Relaxed structures from a DFT study of CH3F adsorbed on amorphous Al2O3 with 7.2 OH per nm²

They can include metastable forms and reference structures, such as a clean host or a free molecule. Learned potentials proposed many of the starting structures, and made any amorphous part.

A slab (Al36CFH17O61), relaxed in r2SCAN+rVV10 with the first 52 atoms held:
116
Lattice="10.3634 0 0 -0.0736 10.699 0 0 0 29" pbc="T T F"
H 0.559 4.656 5
H 9.607 0.713 5.199
H 5.632 10.403 5.731
O 0.467 5.129 5.829
O 9.748 10.666 5.761
H 9.216 6.821 6.071
O 5.081 10.394 6.52
H 5.85 3.325 6.611
H 1.074 0.032 6.696
O 8.667 6.339 6.703
O 9.895 2.857 6.856
O 7.309 9.059 6.923
O 7.394 1.112 7.008
O 5.21 2.731 7.013
O 2.407 3.369 7.13
Al 9.449 4.684 7.081
Al 1.776 5.05 7.104
O 2.843 6.349 7.106
Al 8.641 10.293 7.097
O 1.708 0.529 7.281
Al 1.059 2.227 7.485
Al 5.694 1.061 7.626
O 7.882 4.029 7.639
O 9.609 8.793 7.656
Al 8.473 2.212 7.85
Al 5.698 9.097 7.78
Al 8.071 7.673 7.858
O 3.776 9.044 8.201
Al 3.864 3.176 8.336
O 0.419 4.942 8.326
O 9.387 0.712 8.424
Al 3.141 7.388 8.432
O 4.031 1.361 8.509
O 6.329 7.542 8.528
Al 2.936 10.63 8.5
O 5.972 10.427 8.972
Al 6.879 4.149 9.114
O 0.801 2.328 9.245
O 5.134 4.168 9.174
Al 10.305 8.272 9.16
O 1.593 7.613 9.329
O 9.011 7.104 9.36
O 7.605 2.534 9.503
O 2.728 4.054 9.619
Al 0.226 0.58 9.739
O 4.096 6.629 9.674
Al 0.954 4.024 9.782
O 1.936 10.629 9.955
O 7.274 5.504 10.122
Al 5.875 6.843 10.183
O 9.971 9.604 10.252
Al 4.009 4.947 10.604
Al 5.895 10.121 10.643
Al 8.886 5.939 10.716
O 10.046 4.544 10.952
Al 8.028 1.816 11.084
Al 1.992 7.263 11.078
O 9.753 1.324 11.216
O 6.373 8.447 11.2
O 4.393 10.536 11.5
O 6.892 0.561 11.576
O 2.477 5.645 11.566
O 5.233 5.974 11.617
O 0.268 7.421 11.656
Al 2.558 10.392 11.683
O 4.524 3.557 11.758
Al 10.095 9.124 11.896
O 2.746 8.528 12.051
O 7.674 3.122 12.191
O 2.315 1.424 12.331
O 8.6 5.93 12.534
O 0.89 10.218 12.526
Al 0.411 1.197 12.713
Al 3.505 2.587 12.83
Al 6.033 3.337 12.761
Al 9.623 4.356 12.809
Al 7.065 8.485 12.883
Al 5.35 0.23 13.041
O 8.814 8.63 12.957
Al 2.264 5.348 13.308
Al 5.146 6.129 13.322
O 0.284 2.906 13.36
Al 9.964 7.021 13.434
O 5.089 1.911 13.498
O 0.543 5.489 13.523
H 1.232 3.255 13.649
O 2.619 3.728 13.797
O 6.487 7.144 13.845
O 6.622 9.985 13.786
O 9.435 0.894 13.945
O 6.044 4.699 13.89
O 3.502 6.553 13.874
Al 2.859 8.32 13.916
O 3.894 9.977 13.906
O 1.006 8.025 14.149
Al 7.622 5.629 14.257
O 8.659 4.136 14.374
Al 8.05 10.643 14.642
Al 9.193 2.504 14.849
O 8.924 6.791 14.938
H 3.904 10.022 14.879
H 0.899 8.234 15.086
O 7.631 1.562 15.346
H 8.641 7.649 15.32
O 2.997 8.579 15.69
H 6.849 1.855 15.813
O 8.472 9.428 15.814
F 7.027 5.463 16.205
H 3.224 7.827 16.235
O 10.078 2.53 16.332
H 0.57 2.957 16.37
H 9.058 9.697 16.523
H 8.72 4.575 16.935
C 7.969 5.285 17.276
H 8.395 6.261 17.485
H 7.385 4.904 18.109

A slab (Al36CFH17O61), relaxed in r2SCAN+rVV10 with the first 52 atoms held:
116
Lattice="10.3634 0 0 -0.0736 10.699 0 0 0 29" pbc="T T F"
H 0.559 4.656 5
H 9.607 0.713 5.199
H 5.632 10.403 5.731
O 0.467 5.129 5.829
O 9.748 10.666 5.761
H 9.216 6.821 6.071
O 5.081 10.394 6.52
H 5.85 3.325 6.611
H 1.074 0.032 6.696
O 8.667 6.339 6.703
O 9.895 2.857 6.856
O 7.309 9.059 6.923
O 7.394 1.112 7.008
O 5.21 2.731 7.013
O 2.407 3.369 7.13
Al 9.449 4.684 7.081
Al 1.776 5.05 7.104
O 2.843 6.349 7.106
Al 8.641 10.293 7.097
O 1.708 0.529 7.281
Al 1.059 2.227 7.485
Al 5.694 1.061 7.626
O 7.882 4.029 7.639
O 9.609 8.793 7.656
Al 8.473 2.212 7.85
Al 5.698 9.097 7.78
Al 8.071 7.673 7.858
O 3.776 9.044 8.201
Al 3.864 3.176 8.336
O 0.419 4.942 8.326
O 9.387 0.712 8.424
Al 3.141 7.388 8.432
O 4.031 1.361 8.509
O 6.329 7.542 8.528
Al 2.936 10.63 8.5
O 5.972 10.427 8.972
Al 6.879 4.149 9.114
O 0.801 2.328 9.245
O 5.134 4.168 9.174
Al 10.305 8.272 9.16
O 1.593 7.613 9.329
O 9.011 7.104 9.36
O 7.605 2.534 9.503
O 2.728 4.054 9.619
Al 0.226 0.58 9.739
O 4.096 6.629 9.674
Al 0.954 4.024 9.782
O 1.936 10.629 9.955
O 7.274 5.504 10.122
Al 5.875 6.843 10.183
O 9.971 9.604 10.252
Al 4.009 4.947 10.604
Al 5.895 10.121 10.643
Al 8.886 5.939 10.716
O 10.046 4.544 10.952
Al 8.028 1.816 11.084
Al 1.992 7.263 11.078
O 9.753 1.324 11.216
O 6.373 8.447 11.2
O 4.393 10.536 11.5
O 6.892 0.561 11.576
O 2.477 5.645 11.566
O 5.233 5.974 11.617
O 0.268 7.421 11.656
Al 2.558 10.392 11.683
O 4.524 3.557 11.758
Al 10.095 9.124 11.896
O 2.746 8.528 12.051
O 7.674 3.122 12.191
O 2.315 1.424 12.331
O 8.599 5.93 12.534
O 0.889 10.218 12.526
Al 0.411 1.197 12.713
Al 3.505 2.587 12.83
Al 6.033 3.337 12.761
Al 9.623 4.356 12.809
Al 7.065 8.485 12.883
Al 5.351 0.23 13.041
O 8.814 8.629 12.957
Al 2.264 5.348 13.308
Al 5.146 6.129 13.322
O 0.284 2.906 13.36
Al 9.964 7.02 13.433
O 5.089 1.911 13.498
O 0.543 5.489 13.522
H 1.232 3.255 13.648
O 2.618 3.728 13.796
O 6.486 7.144 13.845
O 6.622 9.986 13.786
O 9.434 0.895 13.945
O 6.044 4.699 13.889
O 3.502 6.553 13.874
Al 2.858 8.32 13.916
O 3.894 9.976 13.906
O 1.006 8.025 14.149
Al 7.622 5.629 14.257
O 8.659 4.136 14.375
Al 8.05 10.644 14.643
Al 9.194 2.505 14.85
O 8.923 6.79 14.938
H 3.905 10.022 14.879
H 0.899 8.233 15.086
O 7.632 1.563 15.348
H 8.641 7.648 15.32
O 2.996 8.578 15.69
H 6.855 1.854 15.822
O 8.472 9.428 15.814
F 7.024 5.465 16.205
H 3.225 7.826 16.235
O 10.082 2.529 16.33
H 0.578 2.948 16.366
H 9.061 9.697 16.522
H 8.745 4.619 16.917
C 7.969 5.291 17.275
H 8.356 6.276 17.514
H 7.397 4.864 18.094

A slab (Al36CFH17O61), relaxed in r2SCAN+rVV10 with the first 52 atoms held:
116
Lattice="10.3634 0 0 -0.0736 10.699 0 0 0 29" pbc="T T F"
H 0.559 4.656 5
H 9.607 0.713 5.199
H 5.632 10.403 5.731
O 0.467 5.129 5.829
O 9.748 10.666 5.761
H 9.216 6.821 6.071
O 5.081 10.394 6.52
H 5.85 3.325 6.611
H 1.074 0.032 6.696
O 8.667 6.339 6.703
O 9.895 2.857 6.856
O 7.309 9.059 6.923
O 7.394 1.112 7.008
O 5.21 2.731 7.013
O 2.407 3.369 7.13
Al 9.449 4.684 7.081
Al 1.776 5.05 7.104
O 2.843 6.349 7.106
Al 8.641 10.293 7.097
O 1.708 0.529 7.281
Al 1.059 2.227 7.485
Al 5.694 1.061 7.626
O 7.882 4.029 7.639
O 9.609 8.793 7.656
Al 8.473 2.212 7.85
Al 5.698 9.097 7.78
Al 8.071 7.673 7.858
O 3.776 9.044 8.201
Al 3.864 3.176 8.336
O 0.419 4.942 8.326
O 9.387 0.712 8.424
Al 3.141 7.388 8.432
O 4.031 1.361 8.509
O 6.329 7.542 8.528
Al 2.936 10.63 8.5
O 5.972 10.427 8.972
Al 6.879 4.149 9.114
O 0.801 2.328 9.245
O 5.134 4.168 9.174
Al 10.305 8.272 9.16
O 1.593 7.613 9.329
O 9.011 7.104 9.36
O 7.605 2.534 9.503
O 2.728 4.054 9.619
Al 0.226 0.58 9.739
O 4.096 6.629 9.674
Al 0.954 4.024 9.782
O 1.936 10.629 9.955
O 7.274 5.504 10.122
Al 5.875 6.843 10.183
O 9.971 9.604 10.252
Al 4.009 4.947 10.604
Al 5.884 10.12 10.64
Al 8.89 5.934 10.702
O 10.056 4.548 10.954
Al 8.012 1.818 11.088
Al 1.992 7.268 11.085
O 9.739 1.323 11.217
O 6.372 8.45 11.192
O 4.383 10.539 11.49
O 6.881 0.558 11.572
O 2.473 5.645 11.565
O 5.236 5.969 11.619
O 0.278 7.428 11.677
Al 2.551 10.394 11.69
O 4.508 3.571 11.773
Al 10.093 9.124 11.895
O 2.741 8.531 12.067
O 7.629 3.12 12.185
O 2.301 1.426 12.323
O 8.616 5.93 12.51
O 0.879 10.22 12.536
Al 0.395 1.199 12.716
Al 3.487 2.587 12.83
Al 6.009 3.336 12.784
Al 9.676 4.371 12.81
Al 7.064 8.512 12.875
Al 5.342 0.242 13.03
O 8.816 8.617 12.957
O 0.29 2.913 13.34
Al 2.267 5.349 13.308
Al 5.13 6.14 13.323
O 5.066 1.916 13.498
O 0.549 5.517 13.542
Al 9.97 7.052 13.477
H 1.241 3.246 13.66
O 2.607 3.729 13.797
O 6.489 7.147 13.801
O 6.609 10 13.776
O 6.049 4.717 13.919
O 3.491 6.554 13.868
Al 2.862 8.329 13.935
O 3.877 10.006 13.894
O 9.414 0.903 13.956
Al 7.644 5.637 14.091
O 1.004 8.046 14.219
O 8.658 4.146 14.344
Al 8.024 10.653 14.666
Al 9.168 2.516 14.848
O 8.848 6.753 14.943
H 3.923 10.063 14.864
H 0.843 8.362 15.122
O 7.601 1.58 15.343
H 8.532 7.604 15.322
O 3.147 8.579 15.678
O 8.367 9.391 15.791
H 6.974 1.806 16.029
O 10.146 2.504 16.269
H 3.024 7.849 16.283
H 9.121 9.452 16.384
H 0.206 3.319 16.539
H 0.731 0.524 16.914
F 0.504 9.184 16.974
H 2.196 10.282 17.045
C 1.165 10.376 17.376
H 1.095 10.425 18.462
